Relaxed crystal structures

RbClO4 (Pnma), relaxed in r2SCAN:
{"group": "Pnma", "cell": {"a": 9.271, "b": 5.766, "c": 7.487}, "sites": [["Rb", "4c", 0.1822, 0.25, 0.1611], ["Cl", "4c", 0.0682, 0.25, 0.6905], ["O", "4c", 0.9308, 0.25, 0.6004], ["O", "4c", 0.1853, 0.25, 0.5624], ["O", "8d", 0.0798, 0.0452, 0.8031]]}

RbClO3 (R3m), relaxed in r2SCAN:
{"group": "R3m", "cell": {"a": 6.077, "c": 8.123}, "sites": [["Rb", "3a", 0, 0, 0], ["Cl", "3a", 0, 0, 0.4667], ["O", "9b", 0.1314, 0.8686, 0.3964]]}

RbClO4 (Pnma), relaxed in r2SCAN:
{"group": "Pnma", "cell": {"a": 5.299, "b": 5.368, "c": 13.646}, "sites": [["Rb", "4c", 0.0216, 0.75, 0.1256], ["Cl", "4c", 0.0325, 0.25, 0.3778], ["O", "4c", 0.2826, 0.25, 0.4214], ["O", "4c", 0.8417, 0.25, 0.4534], ["O", "8d", 1.005, 0.0286, 0.318]]}
